Relaxed crystal structures

Ca4Ga5As (R-3m), relaxed in r2SCAN:
{"group": "R-3m", "cell": {"a": 4.381, "c": 47.843}, "sites": [["Ca", "6c", 0, 0, 0.1366], ["Ca", "6c", 0, 0, 0.37], ["Ga", "3a", 0, 0, 0], ["Ga", "6c", 0, 0, 0.0715], ["Ga", "6c", 0, 0, 0.2558], ["As", "3b", 0, 0, 0.5]]}

Ca4Ga5As (Amm2), relaxed in r2SCAN:
{"group": "Amm2", "cell": {"a": 4.198, "b": 4.453, "c": 25.55}, "sites": [["Ca", "2b", 0.5, 0, 0.5717], ["Ca", "2a", 0, 0, 0.703], ["Ca", "2a", 0, 0, 0.4274], ["Ca", "2b", 0.5, 0, 0.2982], ["Ga", "2a", 0, 0, 0.0225], ["Ga", "2a", 0, 0, 0.1164], ["As", "2b", 0.5, 0, 0.176], ["Ga", "2b", 0.5, 0, 0.9767], ["Ga", "2b", 0.5, 0, 0.8811], ["Ga", "2a", 0, 0, 0.828]]}

Ca4Ga5As (P-3m1), relaxed in r2SCAN:
{"group": "P-3m1", "cell": {"a": 4.455, "c": 27.094}, "sites": [["Ca", "2d", "1/3", "2/3", 0.0421], ["As", "2d", "1/3", "2/3", 0.9204], ["Ca", "2c", 0, 0, 0.143], ["Ca", "2c", 0, 0, 0.2916], ["Ca", "2c", 0, 0, 0.4311], ["Ga", "2d", "1/3", "2/3", 0.2167], ["Ga", "2d", "1/3", "2/3", 0.768], ["Ga", "2d", "1/3", "2/3", 0.6472], ["Ga", "2d", "1/3", "2/3", 0.3745], ["Ga", "2d", "1/3", "2/3", 0.4883]]}

Ca4Ga5As (P3m1), relaxed in r2SCAN:
{"group": "P3m1", "cell": {"a": 4.5, "c": 104.708}, "sites": [["Ca", "1a", 0, 0, 0], ["Ca", "1a", 0, 0, 0.0746], ["Ca", "1a", 0, 0, 0.1485], ["Ca", "1a", 0, 0, 0.2225], ["Ca", "1a", 0, 0, 0.2959], ["Ca", "1a", 0, 0, 0.3337], ["Ca", "1a", 0, 0, 0.3692], ["Ca", "1a", 0, 0, 0.4043], ["Ca", "1a", 0, 0, 0.4392], ["Ca", "1a", 0, 0, 0.4741], ["Ca", "1a", 0, 0, 0.5089], ["Ca", "1a", 0, 0, 0.5437], ["Ca", "1a", 0, 0, 0.5786], ["Ca", "1a", 0, 0, 0.6134], ["Ca", "1a", 0, 0, 0.6482], ["Ca", "1a", 0, 0, 0.6831], ["Ca", "1a", 0, 0, 0.7179], ["Ca", "1a", 0, 0, 0.7527], ["Ca", "1a", 0, 0, 0.7875], ["Ca", "1a", 0, 0, 0.8223], ["Ca", "1a", 0, 0, 0.8572], ["Ca", "1a", 0, 0, 0.892], ["Ca", "1a", 0, 0, 0.927], ["Ca", "1a", 0, 0, 0.9621], ["Ca", "1b", "1/3", "2/3", 0.0485], ["Ca", "1b", "1/3", "2/3", 0.1224], ["Ca", "1b", "1/3", "2/3", 0.1964], ["Ca", "1b", "1/3", "2/3", 0.2703], ["Ca", "1c", "2/3", "1/3", 0.0266], ["Ca", "1c", "2/3", "1/3", 0.1007], ["Ca", "1c", "2/3", "1/3", 0.1747], ["Ca", "1c", "2/3", "1/3", 0.2486], ["As", "1b", "1/3", "2/3", 0.0167], ["As", "1b", "1/3", "2/3", 0.0912], ["As", "1b", "1/3", "2/3", 0.1651], ["As", "1b", "1/3", "2/3", 0.2391], ["As", "1c", "2/3", "1/3", 0.0576], ["As", "1c", "2/3", "1/3", 0.1316], ["As", "1c", "2/3", "1/3", 0.2055], ["As", "1c", "2/3", "1/3", 0.2796], ["Ga", "1b", "1/3", "2/3", 0.3145], ["Ga", "1c", "2/3", "1/3", 0.3189], ["Ga", "1b", "1/3", "2/3", 0.3549], ["Ga", "1c", "2/3", "1/3", 0.349], ["Ga", "1b", "1/3", "2/3", 0.3837], ["Ga", "1c", "2/3", "1/3", 0.39], ["Ga", "1b", "1/3", "2/3", 0.425], ["Ga", "1c", "2/3", "1/3", 0.4186], ["Ga", "1b", "1/3", "2/3", 0.4535], ["Ga", "1c", "2/3", "1/3", 0.4598], ["Ga", "1b", "1/3", "2/3", 0.4946], ["Ga", "1c", "2/3", "1/3", 0.4883], ["Ga", "1b", "1/3", "2/3", 0.5232], ["Ga", "1c", "2/3", "1/3", 0.5295], ["Ga", "1b", "1/3", "2/3", 0.5643], ["Ga", "1c", "2/3", "1/3", 0.558], ["Ga", "1b", "1/3", "2/3", 0.5928], ["Ga", "1c", "2/3", "1/3", 0.5991], ["Ga", "1b", "1/3", "2/3", 0.634], ["Ga", "1c", "2/3", "1/3", 0.6276], ["Ga", "1b", "1/3", "2/3", 0.6625], ["Ga", "1c", "2/3", "1/3", 0.6688], ["Ga", "1b", "1/3", "2/3", 0.7036], ["Ga", "1c", "2/3", "1/3", 0.6973], ["Ga", "1b", "1/3", "2/3", 0.7321], ["Ga", "1c", "2/3", "1/3", 0.7385], ["Ga", "1b", "1/3", "2/3", 0.7733], ["Ga", "1c", "2/3", "1/3", 0.767], ["Ga", "1b", "1/3", "2/3", 0.8018], ["Ga", "1c", "2/3", "1/3", 0.8081], ["Ga", "1b", "1/3", "2/3", 0.8429], ["Ga", "1c", "2/3", "1/3", 0.8366], ["Ga", "1b", "1/3", "2/3", 0.8714], ["Ga", "1c", "2/3", "1/3", 0.8778], ["Ga", "1b", "1/3", "2/3", 0.9125], ["Ga", "1c", "2/3", "1/3", 0.9063], ["Ga", "1b", "1/3", "2/3", 0.9415], ["Ga", "1c", "2/3", "1/3", 0.947], ["Ga", "1b", "1/3", "2/3", 0.9805], ["Ga", "1c", "2/3", "1/3", 0.9778]]}

Ca4Ga5As (Immm), relaxed in r2SCAN:
{"group": "Immm", "cell": {"a": 10.22, "b": 4.359, "c": 10.679}, "sites": [["As", "2a", 0, 0, 0], ["Ca", "4f", 0.1934, 0.5, 0], ["Ca", "4i", 0, 0, 0.2768], ["Ga", "2b", 0.5, 0, 0], ["Ga", "8m", 0.2856, 0, 0.1935]]}

Ca4Ga5As (Pm), relaxed in r2SCAN:
{"group": "Pm", "cell": {"a": 7.67, "b": 4.391, "c": 54.004, "beta": 90.35}, "sites": [["Ca", "1a", 0.97, 0, 0.003], ["Ca", "1b", 0.5626, 0.5, 0.9977], ["As", "1a", 0.3482, 0, 0.0151], ["As", "1b", 0.832, 0.5, 0.0391], ["Ca", "1b", 0.2187, 0.5, 0.0463], ["Ca", "1a", 0.6235, 0, 0.0578], ["As", "1a", 0.2521, 0, 0.0868], ["Ca", "1b", 0.9519, 0.5, 0.0923], ["Ca", "1b", 0.4555, 0.5, 0.1109], ["As", "1a", 0.7542, 0, 0.1171], ["Ca", "1a", 0.122, 0, 0.1447], ["Ca", "1b", 0.736, 0.5, 0.1578], ["As", "1b", 0.3346, 0.5, 0.1633], ["As", "1a", 0.8686, 0, 0.1903], ["Ca", "1a", 0.4697, 0, 0.1954], ["Ca", "1b", 0.0813, 0.5, 0.2081], ["As", "1b", 0.4513, 0.5, 0.2373], ["Ca", "1a", 0.7477, 0, 0.2428], ["Ca", "1a", 0.2454, 0, 0.2595], ["As", "1b", 0.9598, 0.5, 0.2656], ["Ca", "1b", 0.5392, 0.5, 0.2982], ["Ca", "1a", 0.9707, 0, 0.3047], ["Ca", "1a", 0.0078, 0, 0.3732], ["Ca", "1b", 0.4968, 0.5, 0.3729], ["Ca", "1a", 0.0052, 0, 0.4428], ["Ca", "1b", 0.5089, 0.5, 0.4432], ["Ca", "1a", 0.009, 0, 0.5123], ["Ca", "1b", 0.5081, 0.5, 0.5123], ["Ca", "1a", 0.0133, 0, 0.5812], ["Ca", "1b", 0.5136, 0.5, 0.5811], ["Ca", "1a", 0.0147, 0, 0.6499], ["Ca", "1b", 0.5146, 0.5, 0.6499], ["Ca", "1a", 0.0193, 0, 0.7186], ["Ca", "1b", 0.5197, 0.5, 0.7186], ["Ca", "1a", 0.021, 0, 0.7874], ["Ca", "1b", 0.5203, 0.5, 0.7874], ["Ca", "1a", 0.0259, 0, 0.8566], ["Ca", "1b", 0.5253, 0.5, 0.8564], ["Ca", "1a", 0.0289, 0, 0.9259], ["Ca", "1b", 0.5236, 0.5, 0.9264], ["Ga", "1a", 0.3359, 0, 0.3269], ["Ga", "1b", 0.8324, 0.5, 0.3393], ["Ga", "1a", 0.6621, 0, 0.3425], ["Ga", "1b", 0.1722, 0.5, 0.3408], ["Ga", "1a", 0.3389, 0, 0.4146], ["Ga", "1b", 0.8373, 0.5, 0.4131], ["Ga", "1a", 0.6698, 0, 0.4036], ["Ga", "1b", 0.172, 0.5, 0.4032], ["Ga", "1a", 0.3406, 0, 0.4722], ["Ga", "1b", 0.8412, 0.5, 0.4724], ["Ga", "1a", 0.675, 0, 0.4837], ["Ga", "1b", 0.1748, 0.5, 0.4835], ["Ga", "1a", 0.3447, 0, 0.5527], ["Ga", "1b", 0.8444, 0.5, 0.5526], ["Ga", "1a", 0.6775, 0, 0.5409], ["Ga", "1b", 0.1775, 0.5, 0.5412], ["Ga", "1a", 0.347, 0, 0.6097], ["Ga", "1b", 0.8471, 0.5, 0.6097], ["Ga", "1a", 0.681, 0, 0.6214], ["Ga", "1b", 0.181, 0.5, 0.6214], ["Ga", "1a", 0.3505, 0, 0.6901], ["Ga", "1b", 0.8507, 0.5, 0.69], ["Ga", "1a", 0.6835, 0, 0.6783], ["Ga", "1b", 0.1836, 0.5, 0.6783], ["Ga", "1a", 0.3531, 0, 0.747], ["Ga", "1b", 0.8531, 0.5, 0.7471], ["Ga", "1a", 0.687, 0, 0.7588], ["Ga", "1b", 0.187, 0.5, 0.7586], ["Ga", "1a", 0.3567, 0, 0.8274], ["Ga", "1b", 0.8566, 0.5, 0.8276], ["Ga", "1a", 0.6896, 0, 0.8159], ["Ga", "1b", 0.1896, 0.5, 0.8161], ["Ga", "1a", 0.3597, 0, 0.8851], ["Ga", "1b", 0.8586, 0.5, 0.8853], ["Ga", "1a", 0.6923, 0, 0.8962], ["Ga", "1b", 0.1938, 0.5, 0.8964], ["Ga", "1a", 0.3559, 0, 0.9662], ["Ga", "1b", 0.8671, 0.5, 0.9627], ["Ga", "1a", 0.6971, 0, 0.955], ["Ga", "1b", 0.1917, 0.5, 0.9556]]}

Ca4Ga5As (Cm), relaxed in r2SCAN:
{"group": "Cm", "cell": {"a": 10.704, "b": 4.476, "c": 10.673, "beta": 118.04}, "sites": [["Ca", "2a", 0.998, 0, 0.327], ["Ca", "2a", 0.978, 0, 0.6698], ["Ca", "2a", 0.1738, 0, 0.105], ["Ca", "2a", 0.8025, 0, 0.8944], ["Ga", "2a", 0.2673, 0, 0.6491], ["Ga", "2a", 0.71, 0, 0.3435], ["Ga", "2a", 0.352, 0, 0.4482], ["Ga", "2a", 0.632, 0, 0.5538], ["Ga", "2a", 0.4675, 0, 0.1143], ["As", "2a", 0.51, 0, 0.8888]]}

Ca4Ga5As (P21/m), relaxed in r2SCAN:
{"group": "P2_1/m", "cell": {"a": 7.459, "b": 4.415, "c": 27.659, "beta": 93.68}, "sites": [["Ca", "2e", 0.0123, 0.25, 0.4396], ["Ca", "2e", 0.1677, 0.25, 0.6592], ["Ca", "2e", 0.2338, 0.25, 0.931], ["Ca", "2e", 0.2953, 0.25, 0.2074], ["Ca", "2e", 0.3775, 0.25, 0.536], ["Ca", "2e", 0.6635, 0.25, 0.6403], ["Ca", "2e", 0.7335, 0.25, 0.9305], ["Ca", "2e", 0.8038, 0.25, 0.2112], ["Ga", "2e", 0.0469, 0.25, 0.0234], ["Ga", "2e", 0.1236, 0.25, 0.3067], ["Ga", "2e", 0.4075, 0.25, 0.7459], ["Ga", "2e", 0.4641, 0.25, 0.0235], ["Ga", "2e", 0.5049, 0.25, 0.8381], ["Ga", "2e", 0.5101, 0.25, 0.2993], ["Ga", "2e", 0.5741, 0.25, 0.1166], ["Ga", "2e", 0.9193, 0.25, 0.8383], ["Ga", "2e", 0.9608, 0.25, 0.7445], ["Ga", "2e", 0.9814, 0.25, 0.1162], ["As", "2e", 0.6359, 0.25, 0.3887], ["As", "2e", 0.7712, 0.25, 0.5287]]}

Ca4Ga5As (Pmc21), no spin, relaxed in r2SCAN:
{"group": "Pmc2_1", "cell": {"a": 4.414, "b": 54.979, "c": 7.457}, "sites": [["Ca", "2a", 0, 0.0001, 0.25], ["Ca", "2b", 0.5, 0.07, 0.25], ["Ca", "2b", 0.5, 0.0698, 0.7501], ["Ca", "2a", 0, 0.1401, 0.2501], ["Ca", "2a", 0, 0.1397, 0.7502], ["Ca", "2b", 0.5, 0.2096, 0.2502], ["Ca", "2b", 0.5, 0.2095, 0.75], ["Ca", "2a", 0, 0.2789, 0.2462], ["Ca", "2a", 0, 0.2808, 0.7537], ["Ca", "2b", 0.5, 0.3459, 0.7512], ["Ca", "2b", 0.5, 0.3556, 0.2508], ["Ca", "2a", 0, 0.3956, 0.9072], ["Ca", "2b", 0.5, 0.408, 0.5114], ["Ca", "2a", 0, 0.4444, 0.2415], ["Ca", "2b", 0.5, 0.4577, 0.8582], ["Ca", "2a", 0, 0.491, 0.5202], ["As", "2a", 0, 0.3698, 0.5432], ["As", "2b", 0.5, 0.4113, 0.1161], ["As", "2a", 0, 0.4396, 0.6484], ["As", "2b", 0.5, 0.4844, 0.2237], ["Ga", "2b", 0.5, 0.0233, 0.9578], ["Ga", "2b", 0.5, 0.0233, 0.5423], ["Ga", "2a", 0, 0.0466, 0.0421], ["Ga", "2a", 0, 0.0466, 0.4579], ["Ga", "2a", 0, 0.0932, 0.5421], ["Ga", "2a", 0, 0.0932, 0.9582], ["Ga", "2b", 0.5, 0.1165, 0.4574], ["Ga", "2b", 0.5, 0.1165, 0.0427], ["Ga", "2b", 0.5, 0.1631, 0.9578], ["Ga", "2b", 0.5, 0.1631, 0.5425], ["Ga", "2a", 0, 0.1865, 0.0409], ["Ga", "2a", 0, 0.1866, 0.4593], ["Ga", "2a", 0, 0.2333, 0.5458], ["Ga", "2a", 0, 0.2331, 0.9546], ["Ga", "2b", 0.5, 0.2561, 0.4571], ["Ga", "2b", 0.5, 0.256, 0.042], ["Ga", "2b", 0.5, 0.3024, 0.5318], ["Ga", "2b", 0.5, 0.3031, 0.9787], ["Ga", "2a", 0, 0.3251, 0.4385], ["Ga", "2a", 0, 0.3287, 0.0509]]}
